Relaxed surfaces of LaSn2 (Cmcm)

Miller indices refer to the conventional cell with roughly a = 4.5 Å, b = 17.3 Å, c = 4.5 Å. A slab's termination, or an adsorbate's site, needn't be the most stable one. Unless it was free, the lattice is the bulk crystal's, which may come from another functional.

A (111) slab (20 La and 40 Sn atoms), relaxed in r2SCAN+rVV10 with the first 28 atoms held:
60
Lattice="9.1129 0 0 2.293 12.5059 0 0 0 31.3055" pbc="T T F"
La 0.609 0.448 12.066
La 1.755 6.701 12.066
La 6.211 2.653 12.987
La 7.358 8.906 12.987
Sn 7.608 5.628 13.137
Sn 8.754 11.881 13.137
Sn 3.214 1.531 14.106
Sn 3.606 4.691 14.073
Sn 4.36 7.784 14.106
Sn 4.753 10.944 14.073
Sn 8.325 0.594 15.042
Sn 9.472 6.847 15.042
La 9.721 3.57 15.192
La 10.868 9.823 15.192
La 6.211 5.774 16.113
La 7.358 12.027 16.113
Sn 6.461 2.497 16.264
Sn 7.608 8.75 16.264
Sn 2.46 1.56 17.199
Sn 3.214 4.653 17.233
Sn 3.606 7.813 17.199
Sn 4.36 10.906 17.233
Sn 8.325 3.716 18.168
Sn 9.472 9.969 18.168
La 8.575 0.438 18.319
La 9.721 6.691 18.319
La 5.065 2.643 19.24
La 6.211 8.896 19.24
Sn 9.033 0.405 8.583
Sn 1.382 6.706 8.66
Sn 2.754 0.256 8.816
La 3.001 9.719 9.037
La 1.751 3.532 9.069
Sn 6.295 8.992 9.136
Sn 7.72 2.527 9.926
La 7.366 5.793 9.904
Sn 9.036 8.753 9.875
La 8.364 12.083 9.875
Sn 4.297 4.652 11.101
Sn 4.689 7.633 11.125
Sn 3.693 1.701 11.169
Sn 5.444 10.954 11.178
Sn 9.492 3.714 11.941
Sn 10.674 9.994 11.948
Sn 6.441 5.63 19.364
Sn 7.552 11.856 19.358
Sn 3.127 7.643 20.136
Sn 3.669 10.896 20.128
Sn 2.131 1.711 20.181
Sn 2.523 4.692 20.204
Sn 6.897 0.592 21.431
La 8.567 3.551 21.401
Sn 8.213 6.817 21.379
La 9.862 9.767 21.43
Sn 0.525 0.352 22.17
La 5.069 5.812 22.237
La 6.112 12.131 22.268
Sn 4.066 9.088 22.489
Sn 5.438 2.638 22.646
Sn 6.9 8.939 22.723

A (1 11 1) slab (16 La and 32 Sn atoms), relaxed in r2SCAN+rVV10:
48
Lattice="6.3572 0 0 0.9934 19.5728 0 0 0 26.9272" pbc="T T F"
La 5.442 5.397 8.003
Sn 2.254 5.615 8.476
Sn 5.278 16.085 8.634
Sn 3.654 18.514 8.979
La 3.707 11.048 9.212
Sn 3.883 7.868 9.254
La 2.398 2.364 9.352
Sn 6.867 11.628 9.463
Sn 1.621 16.4 9.64
Sn 5.573 2.78 9.907
La 0.697 8.299 10.404
Sn 2.246 13.687 10.724
Sn 5.252 13.834 10.662
La 6.687 19.144 10.711
Sn 0.753 5.033 10.95
Sn 2.504 0.053 11.694
La 3.925 5.568 11.742
Sn 5.431 10.821 12.146
Sn 2.163 10.81 12.16
La 3.71 16.355 12.186
Sn 4.085 2.327 12.431
Sn 6.89 16.728 12.878
La 0.859 2.707 13.268
Sn 2.259 8.084 13.466
Sn 5.525 8.098 13.462
La 6.925 13.475 13.659
Sn 1.887 19.026 14.05
Sn 3.699 13.855 14.496
La 5.068 19.399 14.741
Sn 2.353 5.36 14.781
Sn 5.621 5.371 14.767
La 3.859 10.613 15.185
Sn 5.28 16.129 15.233
Sn 0.674 11.149 15.977
Sn 5.538 2.495 16.203
La 2.09 16.61 16.216
Sn 2.532 2.348 16.265
La 0.729 7.883 16.524
Sn 2.211 13.401 17.02
Sn 7.157 19.355 17.287
Sn 0.917 4.554 17.465
La 5.386 13.818 17.575
La 4.077 5.133 17.715
Sn 3.901 8.314 17.673
Sn 5.123 17.24 17.948
Sn 2.506 0.097 18.294
Sn 5.53 10.566 18.452
La 2.342 10.784 18.924

A (151) slab (10 La and 20 Sn atoms), relaxed in r2SCAN+rVV10:
30
Lattice="6.3572 0 0 -1.8601 11.8699 0 0 0 27.337" pbc="T T F"
Sn 4.069 6.8 8.547
La 0.901 6.156 8.559
Sn -0.678 9.21 8.967
Sn 2.274 9.106 9.288
La 2.582 0.332 9.522
Sn 1.112 3.332 9.946
Sn 5.751 1.077 9.987
La 4.24 4.117 10.737
Sn -0.674 7.208 11.316
Sn 2.601 7.006 11.382
La 4.085 10.161 11.838
Sn 0.888 10.77 12.447
Sn 4.28 1.366 12.513
La 1.091 2.09 13.025
Sn -0.576 5.012 13.629
Sn 2.653 5.092 13.708
La 0.986 8.014 14.312
Sn 4.154 8.738 14.824
Sn -0.671 11.204 14.89
La 2.489 11.813 15.499
Sn 2.751 2.896 16.021
Sn 5.833 3.098 15.955
La 4.194 5.987 16.6
Sn 0.964 6.772 17.391
Sn 2.683 9.028 17.35
La -0.505 9.772 17.815
Sn 6.16 0.998 18.049
Sn 2.755 0.894 18.37
Sn 4.365 3.304 18.79
La 1.176 3.948 18.778

A (021) slab (8 La and 16 Sn atoms), relaxed in r2SCAN+rVV10:
24
Lattice="4.5712 0 0 2.2856 9.8661 0 0 0 30.328" pbc="T T F"
Sn 4.571 6.933 7.774
La 2.286 9.02 8.93
La 2.285 5.025 9.285
Sn 4.571 2.669 9.502
Sn 2.286 1.048 10.336
Sn 4.572 7.325 10.624
Sn 4.572 4.674 11.771
Sn 4.572 0.494 12.403
La 2.286 7.059 12.982
La 2.285 2.812 13.311
Sn 4.573 9.273 14.252
Sn 4.571 5.322 14.652
Sn 4.571 2.54 15.676
Sn 2.284 8.455 16.076
La 2.286 5.051 17.017
La 2.285 0.804 17.346
Sn 4.57 7.368 17.925
Sn 4.571 3.188 18.557
Sn 4.571 0.538 19.704
Sn 2.285 6.815 19.992
Sn 4.571 5.194 20.826
La 2.286 2.838 21.043
La 4.571 8.708 21.398
Sn 4.571 0.929 22.554

A (241) slab (12 La and 24 Sn atoms), relaxed in r2SCAN+rVV10:
36
Lattice="10.1274 0 0 -2.8229 9.5394 0 0 0 26.1106" pbc="T T F"
La 1.074 1.349 8.034
Sn 7.73 7.393 8.114
Sn 0.219 8.476 8.358
Sn 5.586 9.165 8.484
La 5.166 5.753 9.134
Sn 2.091 6.616 9.313
La -0.826 4.99 9.722
Sn 2.387 3.741 9.857
Sn 6.517 2.984 10.2
Sn 9.16 1.761 10.391
Sn 2.797 0.718 10.859
La 3.26 9.273 10.884
La 7.429 8.375 11.437
Sn 0.556 7.355 11.722
Sn 7.021 5.161 12.076
Sn 4.395 6.455 12.207
Sn 0.909 4.209 12.519
La 4.206 3.165 12.65
La 8.203 2.409 13.461
Sn 1.373 1.365 13.592
Sn 5.192 8.658 13.904
Sn 5.389 0.412 14.035
Sn -1.096 7.759 14.389
La 2.158 6.738 14.673
La 6.327 5.84 15.226
Sn -0.515 4.856 15.252
Sn 3.25 3.813 15.719
Sn 5.893 2.59 15.911
Sn -0.105 1.833 16.253
La 3.108 0.584 16.389
Sn 7.496 8.497 16.798
La 4.42 9.36 16.977
Sn 4.001 5.948 17.627
Sn -0.76 6.638 17.752
Sn 1.856 7.721 17.997
La 1.208 4.225 18.076

A (130) slab (8 La and 16 Sn atoms), relaxed in r2SCAN+rVV10:
24
Lattice="4.4179 0 0 0 11.1731 0 0 0 28.3869" pbc="T T F"
Sn 1.104 7.464 8.025
La 1.104 4.094 8.275
Sn 1.104 0.669 8.779
Sn 3.313 6.142 9.363
La 3.313 9.58 9.425
Sn 3.313 2.25 9.769
Sn 1.104 3.608 11.638
La 1.104 6.944 11.656
Sn 1.104 10.542 11.738
Sn 3.313 9.018 12.925
La 3.313 1.482 13.087
Sn 3.313 4.884 13.383
Sn 1.104 6.385 15.004
La 1.104 9.787 15.3
Sn 1.104 2.251 15.462
Sn 3.313 0.727 16.648
La 3.313 4.325 16.731
Sn 3.313 7.662 16.749
Sn 1.104 9.02 18.618
La 1.104 1.689 18.962
Sn 1.104 5.127 19.024
Sn 3.313 10.6 19.608
La 3.313 7.175 20.112
Sn 3.313 3.805 20.362

A (131) slab (10 La and 20 Sn atoms), relaxed in r2SCAN+rVV10:
30
Lattice="6.3572 0 0 1.4268 10.0264 0 0 0 27.3027" pbc="T T F"
La 5.72 4.201 8.002
Sn 0.998 1.227 8.168
Sn 2.564 5.265 8.214
Sn 4.084 8.739 8.216
Sn 4.379 1.19 8.286
La 7.257 8.205 8.293
Sn 0.956 5.908 10.545
La 2.628 2.795 10.628
Sn 2.542 9.744 10.848
La 4.133 6.714 10.999
Sn 5.666 9.77 10.95
Sn 5.789 3.481 11.133
Sn 4.264 4.459 13.425
La 5.917 1.237 13.55
Sn 5.773 8.196 13.615
Sn 2.661 8.295 13.687
La 1.09 5.227 13.753
Sn 2.743 2.005 13.878
Sn 1.219 2.984 16.17
La 4.301 9.777 16.304
Sn 2.768 6.721 16.352
Sn 5.892 6.747 16.455
La 4.379 3.67 16.675
Sn 6.051 0.556 16.757
Sn 2.628 5.275 19.017
La 7.534 8.286 19.01
Sn 4.443 1.2 19.089
Sn 6.01 5.238 19.135
Sn 4.35 7.752 19.086
La 1.287 2.263 19.301

A (2 10 1) slab (16 La and 32 Sn atoms), relaxed in r2SCAN+rVV10 with the first 18 atoms held:
48
Lattice="9.9483 0 0 4.6972 13.4479 0 0 0 25.7688" pbc="T T F"
Sn 3.081 3.737 11.281
La 10.018 5.061 11.257
Sn 5.955 9.125 11.29
Sn 7.144 0.176 11.825
Sn 8.967 8.236 11.815
La 4.905 12.3 11.849
Sn 9.106 2.205 12.612
La 6.094 3.529 12.588
Sn 11.979 7.593 12.622
Sn 5.043 6.704 13.147
La 10.929 10.768 13.181
Sn 7.917 12.092 13.157
Sn 5.182 0.673 13.944
La 2.17 1.997 13.92
Sn 8.056 6.06 13.954
Sn 11.068 5.172 14.478
La 7.005 9.235 14.512
Sn 3.993 10.559 14.488
Sn 9.015 4.626 7.806
La 2 3.358 7.905
Sn 1.168 0.099 8.32
Sn 11.042 6.519 8.36
La 8.115 7.951 8.69
Sn 6.789 10.94 8.974
Sn 5.005 3.217 9.061
La 8.083 1.801 9.183
Sn 12.027 11.904 9.385
Sn 6.999 5.142 9.794
La 3.993 6.526 9.893
Sn 9.454 10.64 10.213
La 4.118 0.338 10.47
Sn 1.127 1.789 10.612
Sn 13.02 9.545 10.593
Sn 4.003 4.752 15.176
Sn 5.947 12.507 15.156
La 8.208 0.51 15.299
Sn 7.569 3.657 15.556
La 3.082 7.77 15.876
Sn 10.024 9.155 15.975
Sn 4.996 2.393 16.384
La 8.94 12.495 16.586
Sn 12.018 11.079 16.707
Sn 10.234 3.357 16.795
La 8.907 6.346 17.079
Sn 1.209 0.75 17.449
Sn 5.981 7.777 17.409
La 5.074 10.938 17.864
Sn 8.008 9.671 17.963

A (133) slab (16 La and 32 Sn atoms), relaxed in r2SCAN+rVV10:
48
Lattice="11.1731 0 0 -2.7572 11.6941 0 0 0 25.4199" pbc="T T F"
Sn 9.328 0.745 8.033
Sn 6.493 6.279 8.048
La 1.349 7.375 8.04
La 1.345 0.918 8.14
Sn 9.302 6.984 8.213
Sn 1.804 4.244 8.722
Sn 4.076 2.496 8.86
La 9.74 3.859 9.202
La 6.983 9.403 9.298
Sn -0.833 9.557 9.274
Sn 3.642 9.104 9.384
Sn 6.571 3.705 9.461
La 6.943 0.543 10.457
Sn 10.502 0.66 10.652
La 4.229 5.984 10.673
Sn 3.517 0.356 10.816
Sn 0.595 5.946 10.827
Sn 7.728 6.349 10.804
La 1.383 8.972 11.859
Sn 4.949 9.024 11.93
La 1.487 2.774 12.006
Sn 4.878 2.892 11.99
Sn -1.969 8.769 11.961
Sn 8.954 2.605 12.145
Sn 2.219 5.74 13.275
Sn 6.295 5.454 13.43
La 9.686 5.571 13.414
Sn 3.466 11.015 13.49
Sn -0.789 11.271 13.459
La 7.033 11.067 13.561
Sn 3.445 1.996 14.616
Sn 10.578 2.399 14.593
Sn 7.656 7.989 14.604
La 6.944 2.361 14.747
Sn 0.671 7.685 14.768
La 4.23 7.802 14.963
Sn 4.602 4.641 15.959
Sn 4.774 10.936 16.036
Sn -1.924 10.482 16.146
La 1.433 10.637 16.122
La 1.433 4.487 16.218
Sn 7.097 5.85 16.56
Sn 9.369 4.101 16.698
Sn 1.871 1.361 17.207
La -1.345 7.427 17.28
La 9.824 0.97 17.38
Sn 4.681 2.066 17.372
Sn 1.845 7.601 17.387

A (192) slab (16 La and 32 Sn atoms), relaxed in r2SCAN+rVV10 with the first 22 atoms held:
48
Lattice="10.1538 0 0 1.7866 12.5669 0 0 0 27.3742" pbc="T T F"
La 10.363 6.518 11.488
Sn 3.228 7.823 11.58
Sn 4.189 10.591 11.605
La 7.208 11.896 11.698
Sn 9.402 3.212 12.009
Sn 2.267 4.052 12.573
La 6.247 7.935 12.884
Sn 9.266 9.24 12.976
Sn 10.227 12.008 13.002
La 1.306 0.746 13.094
Sn 5.286 4.629 13.405
Sn 8.305 5.468 13.969
La 2.131 9.351 14.28
Sn 4.325 0.857 14.398
Sn 5.15 10.656 14.373
La 7.344 2.163 14.49
Sn 1.17 6.045 14.801
Sn 4.189 6.885 15.366
La 8.17 10.768 15.676
Sn 10.363 2.274 15.794
Sn 11.189 12.073 15.769
La 3.228 3.579 15.886
La 8.393 3.722 8.798
Sn 2.32 7.547 8.873
La 5.235 8.955 9.004
Sn 7.467 0.553 9.168
Sn 4.273 12.243 9.228
Sn 1.356 3.941 9.543
Sn 10.182 1.147 9.958
Sn 7.325 6.477 10.003
La 4.386 5.162 10.157
Sn 8.286 9.12 10.196
La 11.304 10.428 10.237
Sn 3.513 2.001 10.731
Sn 6.457 2.598 11.115
Sn 7.135 7.499 16.259
Sn 10.078 8.096 16.643
La 4.074 12.236 17.137
Sn 5.305 0.977 17.178
La 9.206 4.935 17.217
Sn 6.267 3.62 17.371
Sn 3.41 8.95 17.416
Sn 2.082 6.157 17.831
Sn 11.105 10.421 18.146
Sn 6.124 9.544 18.206
La 8.356 1.143 18.37
Sn 1.117 2.55 18.501
La 5.199 6.375 18.577

A (281) slab (14 La and 28 Sn atoms), relaxed in r2SCAN+rVV10:
42
Lattice="9.9483 0 0 0.7733 11.9899 0 0 0 25.88" pbc="T T F"
La 8.975 0.912 7.962
Sn 8.028 3.989 8.073
Sn 2.162 0.947 8.736
Sn 6.823 8.219 8.898
La 9.763 6.791 9.108
Sn 8.895 10.094 9.216
Sn 0.708 3.534 9.271
La 5.919 11.557 9.432
Sn 4.127 2.805 9.855
Sn 7.054 2.227 10.27
Sn 2.879 6.89 10.309
La 5.998 5.472 10.533
La 1.859 10.229 10.725
Sn 4.87 8.902 10.899
Sn 10.011 1.37 11.184
Sn 3.106 0.889 11.9
Sn 8.964 5.405 11.935
La 2.082 4.162 12.157
La 7.936 8.89 12.243
Sn 0.949 7.515 12.418
Sn 6.11 0.138 12.548
Sn 9.862 11.468 13.332
Sn 5.076 4.092 13.462
La 8.037 2.716 13.637
La 3.943 7.444 13.723
Sn 7.008 6.201 13.945
Sn 2.918 10.718 13.98
Sn 5.961 10.237 14.696
Sn 1.154 2.705 14.981
La 4.165 1.377 15.155
La 9.975 6.135 15.347
Sn 3.145 4.716 15.571
Sn 8.918 9.38 15.61
Sn 1.897 8.801 16.025
La 0.105 0.05 16.448
Sn 5.316 8.072 16.609
Sn 7.078 1.513 16.664
La 6.21 4.815 16.772
Sn 9.15 3.388 16.982
Sn 3.863 10.66 17.144
Sn 7.945 7.617 17.807
La 6.998 10.695 17.918

A (170) slab (10 La and 20 Sn atoms), relaxed in r2SCAN+rVV10:
30
Lattice="4.4179 0 0 0 18.27 0 0 0 26.1547" pbc="T T F"
Sn 1.104 14.261 7.758
La 3.313 16.613 8.326
Sn 3.313 6.818 8.618
La 1.104 11.081 9.249
Sn 1.104 5.01 9.446
Sn 3.313 13.45 9.461
Sn 1.104 0.206 9.902
La 3.313 2.651 10.381
Sn 1.104 8.019 10.42
La 1.104 15.102 11.338
Sn 3.313 10.017 11.554
Sn 3.313 17.577 11.641
Sn 1.104 4.21 12.303
La 3.313 6.639 12.549
Sn 1.104 11.858 12.468
La 1.104 0.854 13.606
Sn 3.313 13.905 13.686
Sn 3.313 3.282 13.851
Sn 1.104 8.185 14.513
Sn 1.104 15.746 14.601
La 3.313 10.661 14.816
Sn 3.313 17.744 15.735
La 1.104 4.842 15.773
Sn 3.313 7.287 16.253
Sn 3.313 2.483 16.708
Sn 1.104 12.313 16.693
La 3.313 14.682 16.906
Sn 1.104 0.675 17.537
La 1.104 9.15 17.829
Sn 3.313 11.502 18.397
